Relaxed structures: amorphous SiO2/HfO2 with an oxide layer of 50% Nd and 50% Sr

Each slab has the added oxide between SiO2 below and HfO2 above. Learned potentials melted, quenched and relaxed it. DFT then relaxed only its middle, for up to 12 steps.

A slab (Hf24Nd4O106Si24Sr4), relaxed in r2SCAN:
162
Lattice="10.5 0 0 0 10.5 0 0 0 29" pbc="T T F"
O 2.17 0.05 5.123
O 4.675 0.869 5.148
O 9.89 1.242 5.082
O 7.197 1.579 5.325
O 4.207 8.718 5.485
O 5.341 3.475 5.604
Si 0.76 0.581 5.776
Si 3.661 10.243 5.753
Si 5.706 1.906 5.868
O 4.379 6.017 5.862
O 2.787 3.875 5.965
Si 8.631 1.666 6.076
Si 4.265 4.461 6.317
Si 4.683 7.5 6.475
O 0.191 9.733 6.482
O 0.354 4.46 6.633
O 1.183 1.843 6.701
O 8.65 3.185 6.665
O 6.298 7.531 6.737
Si 1.56 3.396 6.912
O 8.454 5.859 7.04
O 8.646 0.603 7.318
Si 9.352 4.511 7.269
O 3.704 10.429 7.378
O 5.608 1.663 7.485
Si 7.62 7.162 7.624
O 8.622 8.437 7.621
Si 9.533 9.768 7.625
O 3.813 7.754 7.831
O 4.452 4.374 7.942
Si 4.726 0.668 8.408
O 2.054 3.38 8.458
O 9.582 4.357 8.865
Si 3.236 4.339 9.028
O 1.585 8.177 8.998
O 7.091 6.856 9.139
O 10.144 9.886 9.127
Si 3.028 7.487 9.22
O 5.886 0.04 9.4
O 3.662 1.325 9.444
O 2.789 5.846 9.407
O 7.622 2.199 9.642
Si 0.573 8.898 10.049
Si 6.658 1.169 10.348
O 3.584 3.701 10.482
Nd 9.294 3.228 10.601
O 10.185 7.62 10.605
O 3.684 7.962 10.601
Si 7.067 6.411 10.689
Si 3.867 2.125 10.866
O 8.486 5.498 10.964
O 5.451 1.952 11.136
O 5.792 5.831 11.345
O 1.253 9.626 11.271
O 7.517 0.543 11.595
Si 9.244 6.851 11.602
O 7.772 7.611 11.703
O 2.922 1.48 11.971
Sr 3.641 5.669 12.084
Nd 3.325 9.662 12.178
O 0.162 3.804 12.565
O 9.934 6.37 12.97
Si 6.865 0.573 13.094
O 4.174 3.496 13.242
O 5.588 10.115 13.158
O 6.626 2.127 13.59
Si 9.933 4.822 13.575
O 4.012 7.548 13.627
O 8.389 4.337 13.847
Sr 6.465 7.96 13.923
Sr 1.878 2.53 14.045
O 8.071 10.447 14.02
Si 5.422 3.109 14.11
O 2.636 9.63 14.479
O 6.052 4.593 14.695
Si 3.186 8.142 14.875
O 0.017 4.854 15.045
O 0.003 0.717 15.172
Si 7.622 4.731 15.229
Si 9.019 0.122 15.344
O 1.827 7.336 15.3
O 2.607 4.5 15.463
O 5.063 2.455 15.576
O 7.891 6.283 15.586
O 9.309 9.095 15.904
O 4.066 8.248 16.235
O 6.706 8.573 16.286
Hf 1.265 5.646 16.386
Nd 1.098 9.446 16.426
O 8.101 0.854 16.478
O 7.704 3.806 16.584
Nd 4.41 4.74 16.687
Hf 6.483 1.882 16.954
Hf 8.378 7.639 17.006
O 0.073 7.302 17.387
O 5.411 0.339 17.704
O 2.831 6.046 17.681
Hf 5.338 8.756 17.679
O 0.192 4.588 17.898
O 2.483 2.974 18.05
O 5.034 3.015 18.063
O 5.526 6.529 18.073
O 2.833 10.059 18.228
O 0.156 10.254 18.375
Hf 3.553 1.392 18.626
O 8.53 6.31 18.559
Hf 8.826 4.006 18.671
O 7.266 8.472 18.732
O 7.375 2.335 18.785
Sr 8.467 0.098 19.201
O 9.906 2.442 19.402
Hf 0.159 6.668 19.391
Hf 1.202 3.366 19.546
Hf 3.381 6.522 19.538
O 1.909 7.908 19.545
Hf 6.688 6.713 19.706
Hf 5.885 3.27 19.841
O 7.23 4.736 19.805
Hf 1.391 9.876 19.769
O 1.966 1.382 19.972
O 1.803 5.296 19.957
O 4.845 8.057 19.961
O 4.797 1.556 20.195
O 9.874 4.912 20.217
O 4.709 4.99 20.157
O 10.021 8.455 20.187
O 3.173 3.197 21.774
O 8.424 3.19 21.77
O 3.166 6.706 21.778
O 8.418 6.7 21.771
O 3.164 10.204 21.775
O 8.414 10.201 21.768
O 0.451 3.198 21.962
O 5.701 3.199 21.962
O 0.444 6.7 21.969
O 5.693 6.701 21.972
O 0.442 10.201 21.969
O 5.692 10.2 21.97
Hf 9.83 1.45 22.254
Hf 4.58 1.451 22.257
Hf 4.584 4.948 22.259
Hf 9.835 4.946 22.253
Hf 4.577 8.452 22.263
Hf 9.829 8.451 22.255
Hf 1.917 3.198 23.356
Hf 7.168 3.195 23.353
Hf 1.915 6.7 23.36
Hf 7.168 6.698 23.355
Hf 1.913 10.201 23.359
Hf 7.165 10.199 23.355
O 8.458 1.445 23.728
O 3.208 1.451 23.732
O 3.211 4.949 23.727
O 8.462 4.945 23.721
O 3.206 8.456 23.735
O 8.458 8.45 23.726
O 0.765 1.454 23.784
O 6.018 1.452 23.783
O 0.771 4.948 23.782
O 6.023 4.947 23.783
O 6.018 8.45 23.785
O 0.766 8.451 23.782

A slab (Hf24Nd4O106Si24Sr4), relaxed in r2SCAN:
162
Lattice="10.5 0 0 0 10.5 0 0 0 29" pbc="T T F"
O 2.688 8.373 5.068
O 5.634 8.903 5.107
O 8.114 7.74 5.165
O 8.917 5.226 5.4
O 0.233 7.231 5.389
O 9.83 2.774 5.612
O 2.514 5.866 5.737
O 7.098 3.295 5.816
Si 9.237 6.753 5.827
Si 4.132 8.754 5.769
O 1.936 1.716 5.888
Si 1.753 7.309 5.915
Si 7.04 8.724 5.911
O 4.581 2.198 6.077
Si 8.638 3.799 6.113
O 4.945 4.82 6.058
O 7.721 10.191 6.131
Si 0.407 1.832 6.439
O 3.812 10.216 6.377
O 10.269 0.332 6.484
Si 5.612 3.394 6.481
Si 3.354 1.25 6.589
Si 3.883 5.871 6.633
O 4.424 7.41 6.657
Si 8.854 0.055 7.243
O 6.888 8.104 7.433
O 9.16 6.843 7.45
O 1.863 7.658 7.534
O 8.757 3.938 7.74
O 0.353 2.418 7.978
O 8.46 1.379 8.093
O 5.71 3.415 8.085
O 3.043 1.366 8.157
O 3.432 5.638 8.188
Si 8.254 7.881 8.305
O 9.001 9.326 8.288
Si 9.342 2.672 8.571
Si 2.546 6.866 8.812
Si 5.246 3.921 9.524
O 5.646 5.513 9.581
Si 3.132 1.81 9.746
O 7.739 7.313 9.73
O 3.482 7.909 9.658
O 3.726 3.371 9.782
O 1.404 6.283 9.781
O 9.435 2.788 10.138
O 1.677 1.77 10.354
Si 6.58 6.461 10.516
O 6.174 3.27 10.667
O 4.11 0.938 10.766
Sr 10.103 0.193 10.874
Si 3.936 7.849 11.227
Nd 0.809 3.67 11.341
Si 1.103 6.937 11.28
O 5.498 7.388 11.302
O 0.748 8.474 11.451
O 7.358 5.498 11.593
O 0.055 5.877 11.857
O 2.739 6.935 11.924
Si 6.568 4.074 12.009
O 3.973 9.2 12.128
Si 4.003 0.364 12.303
O 8.496 9.742 12.344
O 2.444 0.504 12.837
O 0.147 2.009 12.76
O 5.237 4.61 12.773
O 7.482 3.171 12.917
O 1.98 4.038 13.246
O 5.005 0.86 13.46
Si 1.143 1.108 13.606
Sr 9.039 5.982 13.789
Si 9.039 9.852 13.813
O 0.206 10.218 13.787
Nd 1.782 8.456 13.863
O 1.096 6.368 14.296
Si 5.137 4.899 14.398
Si 2.061 5.065 14.464
Hf 6.992 2.108 14.587
O 8.414 0.603 14.669
O 3.653 5.523 14.691
O 8.98 8.447 14.689
O 6.301 5.928 14.882
O 1.619 1.51 15.087
O 5.34 3.42 15.101
Sr 5.867 8.38 15.165
O 3.483 8.791 15.316
O 8.296 3.289 15.421
O 1.549 4.417 15.876
Nd 3.819 1.536 16.031
O 0.862 8.665 16.107
Nd 10.062 2.058 16.219
O 6.207 1.181 16.288
Hf 9.453 8.512 16.851
O 7.399 8.646 16.935
Hf 2.641 8.532 17.083
Sr 7.206 4.668 17.318
O 9.052 6.591 17.5
O 9.186 0.058 17.57
O 3.495 3.19 17.639
O 3.112 10.417 17.656
Hf 1.981 4.56 17.824
O 2.646 6.524 17.784
O 4.582 8.27 17.845
O 0.726 2.994 17.91
O 8.652 2.745 17.977
Hf 7.213 1.19 18.111
O 5.875 6.177 18.648
O 6.059 2.715 18.724
Hf 6.599 8.096 18.702
O 0.012 8.46 18.739
O 6.066 10.254 18.833
O 0.533 5.056 19.29
Hf 9.668 6.525 19.432
Hf 4.076 6.735 19.394
Hf 4.173 9.885 19.448
Hf 4.297 2.979 19.476
Hf 9.911 3.164 19.464
Hf 9.846 10.29 19.568
O 0.385 1.345 19.816
O 3.279 4.766 19.786
O 8.243 1.083 19.942
O 3.446 1.282 19.943
O 8.504 4.853 19.86
O 8.238 8.18 19.905
O 2.813 8.37 19.877
O 5.323 8.253 20.207
O 4.211 3.046 21.581
O 9.462 3.038 21.583
O 4.217 6.538 21.581
O 9.466 6.54 21.58
O 4.216 10.036 21.584
O 9.465 10.037 21.583
O 1.686 3.039 21.778
O 6.936 3.039 21.777
O 1.692 6.541 21.773
O 6.941 6.54 21.78
O 1.689 10.039 21.778
O 6.939 10.038 21.775
Hf 2.802 1.29 22.067
Hf 8.053 1.289 22.067
Hf 2.805 4.79 22.065
Hf 8.053 4.789 22.066
Hf 2.808 8.29 22.067
Hf 8.057 8.289 22.068
Hf 0.216 3.038 23.167
Hf 5.465 3.039 23.165
Hf 0.223 6.539 23.162
Hf 5.47 6.539 23.167
Hf 0.22 10.037 23.166
Hf 5.473 10.037 23.165
O 4.176 1.295 23.536
O 9.425 1.29 23.54
O 4.173 4.792 23.541
O 9.426 4.792 23.537
O 4.181 8.288 23.541
O 9.432 8.29 23.54
O 1.366 1.288 23.594
O 6.616 1.288 23.59
O 1.366 4.79 23.588
O 6.615 4.788 23.591
O 1.372 8.288 23.59
O 6.622 8.29 23.592

A slab (Hf24Nd4O106Si24Sr4), relaxed in r2SCAN:
162
Lattice="10.5 0 0 0 10.5 0 0 0 30" pbc="T T F"
O 8.064 9.692 5.496
O 6.904 7.275 5.737
O 8.141 2.042 5.937
O 1.685 6.778 6.007
O 9.667 7.594 6.011
O 1.143 9.414 6
O 4.306 6.373 6.133
Si 8.178 8.204 6.201
O 1.596 1.596 6.314
O 2.412 4.269 6.375
Si 8.206 0.493 6.49
Si 0.683 7.931 6.535
O 10.346 3.455 6.689
Si 2.838 5.842 6.66
Si 5.647 7.048 6.789
Si 0.858 0.258 6.882
Si 1.409 3.101 6.947
O 9.749 0.4 7.005
Si 8.802 3.103 7.013
O 8.108 4.556 7.188
O 5.395 8.51 7.518
O 6.993 0.261 7.585
O 7.948 8.412 7.821
O 6.148 6.028 7.937
O 0.767 7.976 8.165
O 2.857 6.079 8.254
Si 6.639 9.309 8.254
O 8.52 2.298 8.41
O 1.36 10.481 8.405
O 1.627 2.932 8.534
Si 7.375 5.182 8.506
O 5.765 1.732 9.198
Si 0.899 9.18 9.256
Si 7.196 2.359 9.362
O 6.852 3.969 9.44
O 8.505 5.937 9.434
Si 3.431 5.772 9.721
O 6.215 9.194 9.81
Si 2.527 2.916 9.934
O 3.64 4.162 9.855
O 9.945 9.845 9.902
O 4.638 6.821 10.052
O 3.113 1.503 10.362
O 1.61 8.575 10.545
O 7.875 1.408 10.572
Si 5.23 8.184 10.763
Si 9.148 0.386 10.886
Si 9.157 5.563 10.884
O 2.349 6.055 10.894
O 9.641 4.005 10.978
Nd 5.114 0.893 11.144
O 1.595 3.331 11.238
O 10.341 6.631 11.262
O 4.195 9.212 11.379
O 10.28 1.402 11.507
Si 1.37 7.212 11.468
Si 0.125 2.989 11.803
O 6.256 7.636 11.871
O 8.324 9.937 11.94
O 7.992 5.595 12.005
O 5.181 2.812 12.55
Si 7.055 6.64 12.856
O 1.811 7.653 12.913
Sr 2.215 10.085 12.871
Sr 3.655 4.965 13.206
O 10.449 3.135 13.403
Si 8.634 9.223 13.351
O 8.204 7.658 13.487
O 10.231 9.377 13.609
O 4.439 0.536 13.697
O 6.124 5.757 13.77
Si 4.778 2.138 13.983
Sr 7.634 3.661 14.012
O 1.468 5.152 14.107
O 3.517 2.949 14.61
Sr 0.152 7.109 14.628
O 8.033 9.985 14.633
Si 0.314 4.198 14.688
O 9.445 5.03 14.948
O 6.044 2.14 14.968
O 1.373 0.559 15.083
Hf 10.075 10.486 15.426
O 8.899 1.925 15.46
Nd 5.865 10.302 15.619
O 0.768 3.614 16.135
Nd 2.47 2.068 16.461
O 10.398 8.73 16.479
O 5.256 8.368 16.662
O 4.316 0.771 17.03
Si 8.526 1.752 17.009
O 9.739 0.639 17.328
O 7.132 1.018 17.344
O 8.932 2.818 18.184
Nd 0.002 4.698 18.3
O 3.85 3.164 18.417
O 1.377 6.649 18.357
Hf 0.162 8.291 18.432
O 3.99 6.291 18.5
Hf 5.334 7.936 18.489
Hf 5.311 1.373 18.599
O 1.21 2.602 18.624
O 6.544 6.262 18.599
O 1.404 10.054 18.616
O 6.383 3.141 18.653
O 9.269 6.874 18.79
O 6 9.88 18.91
Hf 5.122 4.711 19.058
Hf 10.471 1.016 19.178
O 9.361 9.561 19.4
O 3.806 8.347 19.884
O 3.752 1.094 19.962
Hf 2.564 6.472 20.004
Hf 2.602 2.965 20.093
Hf 7.811 3.006 20.102
O 9.002 4.607 20.111
Hf 7.88 6.324 20.104
Hf 2.639 9.917 20.197
Hf 7.593 10.065 20.171
O 8.943 1.326 20.392
O 1.318 4.718 20.38
O 3.791 4.687 20.515
O 6.459 1.302 20.576
O 6.879 8.142 20.562
O 1.282 8.178 20.555
O 1.315 1.173 20.706
O 6.503 4.719 20.651
O 2.45 2.961 22.253
O 7.706 2.958 22.261
O 2.455 6.457 22.253
O 7.706 6.451 22.257
O 2.45 9.954 22.252
O 7.7 9.96 22.259
O 5.176 2.957 22.446
O 10.427 6.461 22.449
O 10.42 9.957 22.444
O 10.427 2.961 22.457
O 5.178 6.457 22.454
O 5.174 9.96 22.454
Hf 1.036 1.207 22.733
Hf 6.291 1.209 22.744
Hf 1.041 4.711 22.738
Hf 6.293 4.706 22.741
Hf 1.04 8.211 22.734
Hf 6.289 8.209 22.741
Hf 3.703 2.957 23.837
Hf 8.954 2.958 23.847
Hf 3.703 6.456 23.84
Hf 8.956 6.457 23.842
Hf 3.7 9.957 23.839
Hf 8.954 9.957 23.841
O 2.404 1.207 24.205
O 7.657 1.212 24.22
O 2.405 4.713 24.215
O 7.657 4.707 24.219
O 2.407 8.209 24.209
O 7.66 8.207 24.211
O 4.845 1.212 24.265
O 10.099 1.203 24.261
O 4.847 4.703 24.26
O 10.101 4.713 24.265
O 4.848 8.207 24.265
O 10.101 8.21 24.262

A slab (Hf24Nd4O106Si24Sr4), relaxed in r2SCAN:
162
Lattice="10.5 0 0 0 10.5 0 0 0 29" pbc="T T F"
O 3.106 8.949 5.054
O 0.48 10.253 5.083
O 5.95 8.423 5.205
O 4.925 0.256 5.535
O 8.492 9.428 5.642
Si 4.584 9.181 5.732
O 8.967 1.576 5.783
Si 1.683 9.349 5.777
O 7.892 6.78 5.88
Si 9.61 0.079 5.961
Si 7.364 8.308 6.049
O 0.907 7.991 6.17
O 6.48 2.259 6.298
O 8.209 4.13 6.473
O 10.202 5.732 6.593
Si 5.309 1.259 6.739
Si 8.014 2.541 6.705
Si 8.597 5.654 6.824
O 3.987 2.076 7.107
O 2.145 10.183 7.089
Si 0.682 6.831 7.249
O 4.511 8.769 7.326
O 10.131 0.107 7.519
O 2.105 6.207 7.62
O 7.072 8.589 7.632
O 5.833 0.377 8.001
Si 1.116 0.447 8.082
O 1.533 2.036 8.067
O 8.243 2.182 8.277
Si 3.064 2.583 8.305
Si 5.747 9.278 8.271
O 3.358 4.165 8.373
O 8.265 6.064 8.374
O 0.012 7.313 8.653
Si 2.675 5.5 8.94
Si 9.161 6.899 9.428
O 1.352 0.017 9.617
O 3.612 1.984 9.695
O 3.682 6.501 9.707
Si 8.771 2.091 9.782
O 5.252 8.774 9.759
O 1.445 5.015 9.905
O 8.493 8.279 9.914
O 9.978 3.176 10.042
O 9.131 0.537 10.127
Si 0.085 4.567 10.643
O 9.548 5.836 10.615
Si 4.105 7.825 10.584
O 7.55 2.564 10.684
Si 9.016 9.555 10.816
O 2.72 8.688 10.858
Si 1.516 9.751 11.028
O 0.047 9.02 11.229
Si 3.946 2.12 11.276
O 5.184 3.226 11.524
O 4.287 0.734 11.897
O 2.697 2.993 11.903
Si 6.72 2.922 11.994
O 4.744 7.408 11.983
O 8.116 9.544 12.108
O 0.406 4.316 12.227
O 1.585 0.16 12.382
Sr 5.79 9.634 12.629
O 7.272 4.164 12.843
O 6.814 1.608 12.961
Si 1.718 3.616 13.007
Sr 4.834 5.123 13.27
Sr 9.582 8.259 13.521
O 0.852 2.375 13.711
Si 1.141 0.721 13.87
O 2.405 4.632 14.008
Nd 9.194 3.79 14.189
O 10.316 0 14.428
Si 6.295 1.71 14.522
O 9.555 5.878 14.529
O 5.031 2.688 14.672
O 5.935 0.196 14.949
O 2.23 0.565 15.051
O 7.649 7.893 15.253
O 7.59 2.287 15.356
O 4.87 5.588 15.624
O 0.215 7.912 15.716
Sr 2.508 6.619 15.975
Hf 9.058 6.839 16.185
Nd 3.647 1.819 16.333
O 7.51 5.041 16.381
O 9.851 3.446 16.519
O 4.114 8.462 16.601
Nd 6.319 9.153 16.592
Si 5.908 5.119 16.712
Nd 0.314 9.927 16.719
Hf 8.011 2.947 17.233
O 5.749 3.573 17.384
O 8.824 8.789 17.578
O 5.056 0.541 17.675
O 8.836 1.17 17.863
O 2.171 2.848 17.873
O 9.636 5.887 17.875
O 2.239 0.287 17.964
O 1.817 5.496 18.023
O 5.656 5.947 18.122
O 1.671 8.219 18.099
Hf 0.492 3.973 18.205
Hf 3.46 9.131 18.329
O 8.925 3.676 18.972
O 5.555 8.91 18.965
O 6.871 2.251 19.437
Hf 5.445 3.847 19.443
Hf 2.279 1.53 19.526
Hf 1.644 6.759 19.537
Hf 8.928 8.929 19.531
Hf 5.579 0.581 19.585
O 4.184 2.299 19.653
O 0.452 2.408 19.688
Hf 8.905 5.783 19.696
O 3.527 7.592 19.749
Hf 9.035 1.669 19.788
Hf 5.498 7.002 19.809
O 7.573 7.42 19.783
O 10.274 7.53 19.921
O 10.307 10.389 20.036
O 7.009 4.985 20.225
O 0.323 5.062 20.16
O 4.086 5.085 20.192
O 3.655 10.388 20.155
O 7.478 10.351 20.18
O 1.979 1.082 21.808
O 5.481 1.082 21.812
O 8.981 1.083 21.812
O 1.982 6.334 21.817
O 5.481 6.33 21.815
O 8.984 6.334 21.814
O 1.984 3.807 22.007
O 5.483 3.803 22.009
O 8.984 3.807 22.012
O 1.984 9.055 22.01
O 5.484 9.053 22.006
O 8.982 9.055 22.008
Hf 0.233 4.922 22.299
Hf 3.734 4.921 22.297
Hf 7.234 4.919 22.297
Hf 0.232 10.17 22.293
Hf 3.735 10.168 22.292
Hf 7.234 10.17 22.295
Hf 1.983 2.332 23.394
Hf 5.482 2.331 23.398
Hf 8.983 2.332 23.398
Hf 1.982 7.584 23.402
Hf 5.483 7.583 23.398
Hf 8.982 7.583 23.399
O 0.232 1.037 23.765
O 3.732 1.036 23.763
O 7.234 1.036 23.769
O 0.236 3.477 23.822
O 3.733 3.478 23.822
O 7.232 3.477 23.824
O 0.232 6.288 23.773
O 3.734 6.287 23.77
O 7.233 6.287 23.768
O 0.232 8.731 23.822
O 3.734 8.729 23.823
O 7.231 8.728 23.823

A slab (Hf24Nd4O106Si24Sr4), relaxed in r2SCAN:
162
Lattice="10.5 0 0 0 10.5 0 0 0 29" pbc="T T F"
O 5.563 3.87 5.106
O 8.309 4.967 5.12
O 2.836 3.386 5.34
O 0.028 6.51 5.379
O 0.514 9.245 5.495
O 0.252 3.848 5.603
O 1.137 1.319 5.798
Si 7.028 4.199 5.808
Si 9.777 5.136 5.842
O 6.629 0.207 6
O 9.182 0.542 6.019
O 7.637 2.713 6.016
Si 4.324 3.213 5.982
O 4.456 1.588 6.111
Si 1.472 2.885 6.076
Si 0.607 7.782 6.21
O 4.326 9.26 6.159
Si 0.201 0.11 6.331
Si 7.81 1.194 6.516
O 2.194 7.564 6.528
Si 5.103 0.162 6.552
O 6.644 5.121 7.103
Si 3.623 8.075 7.098
O 4.559 6.758 7.312
O 4.365 4.037 7.404
O 9.522 5.233 7.429
O 10.154 7.907 7.533
O 1.792 2.909 7.668
Si 5.218 5.362 7.871
O 0.399 10.289 7.952
O 7.838 1.337 8.117
O 5.194 0.178 8.16
O 3.38 8.829 8.524
Si 10.381 8.952 8.765
Si 6.422 1.055 8.938
Si 9.255 4.754 8.97
Si 1.537 3.454 9.187
O 5.717 2.458 9.343
O 10.459 3.745 9.346
O 7.879 4.02 9.433
O 8.918 9.364 9.401
O 5.538 5.149 9.463
O 2.394 4.813 9.569
O 9.358 6.097 9.844
O 0.538 8.098 9.955
Si 6.38 3.816 10.073
Si 3.293 9.025 10.135
O 1.867 2.233 10.237
O 7.107 0.458 10.29
O 2.046 10.111 10.284
O 3.151 7.422 10.503
O 10.089 0.827 10.624
Si 8.687 10.438 10.616
Si 2.613 5.927 10.785
Si 1.213 0.864 10.873
Si 10.29 6.938 10.856
O 4.535 9.674 10.928
O 1.111 6.102 11.425
O 6.221 3.45 11.622
Sr 6.628 8.25 11.704
O 3.699 5.349 11.812
Nd 4.612 1.465 12.059
O 9.444 7.343 12.125
O 8.4 9.858 12.052
O 1.541 0.878 12.472
O 3.455 3.139 13.145
O 1.695 8.722 13.135
Si 3.844 4.699 13.296
O 0.14 4.542 13.617
Si 1.949 10.194 13.656
Nd 0.532 6.859 13.814
O 3.535 0.12 13.892
O 5.944 1.413 13.861
O 5.329 4.835 13.935
O 5.889 8.54 13.867
O 8.668 2.679 14
Sr 8.999 0.284 14.092
O 2.837 5.593 14.244
Hf 6.698 3.296 14.262
Si 9.389 4.083 14.505
O 8.086 5.053 14.478
Sr 1.627 2.66 14.686
O 1.007 0.162 14.894
Hf 5.228 9.935 14.985
O 9.257 8.76 15.444
Sr 6.343 6.541 15.456
O 7.097 10.197 15.75
O 10.128 3.764 15.946
O 1.373 7.131 15.952
O 6.675 3.351 16.176
O 4.322 8.621 16.187
O 2.949 3.786 16.308
Hf 2.846 5.808 16.28
Si 8.077 9.173 16.521
Nd 0.541 8.973 16.956
O 7.473 7.82 17.114
O 4.591 5.769 17.305
O 5.055 0.322 17.738
O 8.841 9.999 17.718
O 8.485 5.101 17.833
O 1.545 5.164 17.823
O 2.201 10.206 17.776
Hf 10.187 3.954 17.95
Hf 7.02 3.652 18.144
Hf 4.079 9.131 18.142
O 8.866 2.48 18.216
O 1.191 2.494 18.312
O 5.007 3.157 18.343
Hf 3.035 3.565 18.337
O 2.946 7.412 18.735
O 10.448 7.598 18.823
O 5.549 7.974 19.029
Nd 8.206 6.991 19.159
Hf 8.457 0.777 19.349
Hf 4.81 6.231 19.291
Hf 1.728 0.808 19.374
Hf 5.148 1.321 19.441
Hf 1.35 6.393 19.461
O 6.943 2.245 19.618
O 6.564 5.199 19.61
O 3.249 2.117 19.717
O 10.35 0.067 19.845
O 10.406 4.923 19.842
O 3.188 4.992 19.858
O 3.464 10.136 19.923
O 6.84 10.252 19.896
O 1.544 0.954 21.513
O 5.049 0.952 21.512
O 8.547 0.956 21.513
O 1.553 6.205 21.526
O 5.052 6.204 21.526
O 8.555 6.209 21.532
O 1.548 3.678 21.717
O 5.051 3.677 21.715
O 8.55 3.681 21.721
O 1.553 8.925 21.71
O 5.051 8.923 21.71
O 8.552 8.928 21.718
Hf 3.3 4.793 22.006
Hf 6.8 4.795 22.011
Hf 10.301 4.796 22.014
Hf 3.301 10.041 21.992
Hf 6.8 10.041 21.996
Hf 10.302 10.043 21.994
Hf 1.547 2.203 23.101
Hf 5.049 2.203 23.099
Hf 8.548 2.203 23.102
Hf 1.554 7.458 23.108
Hf 5.051 7.457 23.109
Hf 8.554 7.46 23.114
O 3.299 0.91 23.464
O 6.797 0.908 23.469
O 10.296 0.908 23.469
O 10.298 3.349 23.535
O 3.298 3.351 23.53
O 6.797 3.35 23.534
O 3.304 6.161 23.481
O 6.802 6.162 23.486
O 10.309 6.162 23.489
O 3.302 8.606 23.529
O 6.8 8.605 23.53
O 10.306 8.606 23.528

A slab (Hf24Nd4O106Si24Sr4), relaxed in r2SCAN:
162
Lattice="10.5 0 0 0 10.5 0 0 0 29" pbc="T T F"
O 8.124 0.929 5.073
O 7.974 6.078 5.217
O 0.269 1.223 5.345
O 9.106 3.44 5.273
O 7.489 8.835 5.29
O 5.513 0.102 5.386
Si 9.298 1.867 5.711
Si 7.098 10.354 5.734
O 2.879 0.58 5.885
O 4.642 2.486 5.978
Si 8.251 4.642 5.995
O 5.643 7.14 6.01
Si 7.268 7.373 5.97
O 1.047 9.253 6.149
O 6.774 4.021 6.195
O 4.247 4.987 6.232
Si 1.318 0.357 6.265
Si 4.408 0.924 6.269
O 2.831 7.26 6.329
Si 5.257 3.793 6.664
Si 4.265 6.544 6.652
Si 1.547 7.996 7.056
O 7.22 0.104 7.346
O 9.171 1.807 7.331
O 0.276 7.023 7.338
O 9.016 5.047 7.384
O 8.074 7.434 7.404
O 1.049 0.831 7.802
O 4.71 0.629 7.859
Si 9.333 6.546 7.958
O 5.75 8.758 8.163
O 5.366 3.629 8.276
O 4.401 6.579 8.274
Si 6.03 10.327 8.4
Si 10.263 1.562 8.483
O 2.059 8.61 8.463
O 2.837 3.448 8.836
O 0.25 2.954 9.116
Si 5.172 7.626 9.261
Si 4.323 3.383 9.528
O 9.57 0.639 9.618
O 9.459 6.463 9.56
O 6.763 0.257 9.773
Si 1.536 3.596 9.805
Si 2.32 8.611 10.038
O 6.311 6.993 10.127
O 1.17 5.115 10.155
O 3.917 8.215 10.207
Si 8.1 0.997 10.412
O 4.635 2.056 10.396
O 7.98 2.568 10.476
Sr 7.276 4.852 10.453
O 4.418 4.631 10.612
Si 0.217 6.322 10.625
O 1.17 7.598 10.679
O 2.141 9.893 10.952
O 1.835 2.819 11.196
O 8.469 0.205 11.795
Sr 0.377 0.501 11.979
Si 4.993 1.559 11.957
O 9.87 6.012 11.962
Si 4.228 5.247 12.133
O 5.446 0.02 12.174
O 5.838 5.494 12.55
O 5.929 2.673 12.606
O 3.422 6.526 12.566
O 3.502 1.494 12.715
Si 2.479 2.748 12.707
Sr 3.639 8.925 12.744
O 3.391 4.071 13.038
Nd 7.187 9.636 13.309
Si 9.358 6.213 13.517
O 7.874 6.995 13.463
O 1.212 2.376 13.599
Si 6.273 6.536 13.807
O 5.579 7.976 13.83
O 10.473 7.236 14.147
O 9.068 4.793 14.151
Nd 7.168 3.447 14.333
O 0.542 9.908 14.47
O 7.232 0.942 14.568
O 5.982 5.539 15.034
Si 0.27 8.473 15.207
Sr 3.372 5.231 15.412
Nd 0.492 1.65 15.633
O 8.776 2.369 16.089
O 9.399 8.543 16.086
O 5.876 2.864 16.231
O 1.551 8.064 16.171
O 2.223 3.163 16.282
Hf 6.967 1.115 16.476
O 5.935 9.936 16.673
O 8.204 0.118 17.839
O 3.961 7.502 17.83
O 0.526 1.987 17.931
O 3.833 4.849 17.871
O 7.232 4.999 18.004
Hf 2.195 8.651 18.038
Hf 9.083 8.803 18.014
O 3.619 10.058 18.02
Nd 9.091 3.446 18.127
Hf 5.582 3.719 18.058
O 0.575 4.708 18.068
O 0.456 9.752 18.068
O 7.266 7.901 18.188
Hf 5.448 8.805 18.213
Hf 2.176 3.329 18.258
O 6.9 2.222 18.547
O 4.138 2.362 18.591
O 9.446 7.146 19.142
O 1.973 7.167 19.379
Hf 3.88 6.093 19.525
Hf 7.382 6.239 19.53
Hf 0.405 0.713 19.569
Hf 3.694 0.738 19.643
Hf 7.655 0.77 19.693
Hf 0.408 5.863 19.655
O 5.545 7.251 19.831
O 2.043 1.905 19.855
O 9.251 1.92 19.892
O 5.667 10.2 19.85
O 5.559 4.679 19.996
O 2.24 4.683 20.069
O 9.085 4.831 20.105
O 9.133 9.813 20.058
O 2.121 9.86 20.064
O 0.388 0.577 21.719
O 3.888 0.584 21.716
O 7.388 0.584 21.718
O 0.392 5.826 21.723
O 3.888 5.835 21.721
O 7.387 5.836 21.723
O 0.39 3.301 21.914
O 3.889 3.309 21.917
O 7.392 3.31 21.911
O 0.388 8.55 21.904
O 3.889 8.557 21.918
O 7.388 8.557 21.916
Hf 2.139 4.422 22.206
Hf 5.64 4.426 22.202
Hf 9.142 4.424 22.205
Hf 2.137 9.671 22.198
Hf 5.638 9.674 22.203
Hf 9.139 9.673 22.199
Hf 0.388 1.833 23.304
Hf 3.888 1.836 23.302
Hf 7.389 1.84 23.3
Hf 0.389 7.088 23.303
Hf 3.888 7.086 23.307
Hf 7.388 7.089 23.308
O 2.137 0.541 23.67
O 5.636 0.546 23.673
O 9.137 0.543 23.671
O 2.136 2.983 23.734
O 5.641 2.986 23.726
O 9.139 2.985 23.731
O 2.141 5.793 23.677
O 5.637 5.795 23.675
O 9.139 5.795 23.676
O 2.133 8.235 23.729
O 5.639 8.237 23.735
O 9.142 8.238 23.727
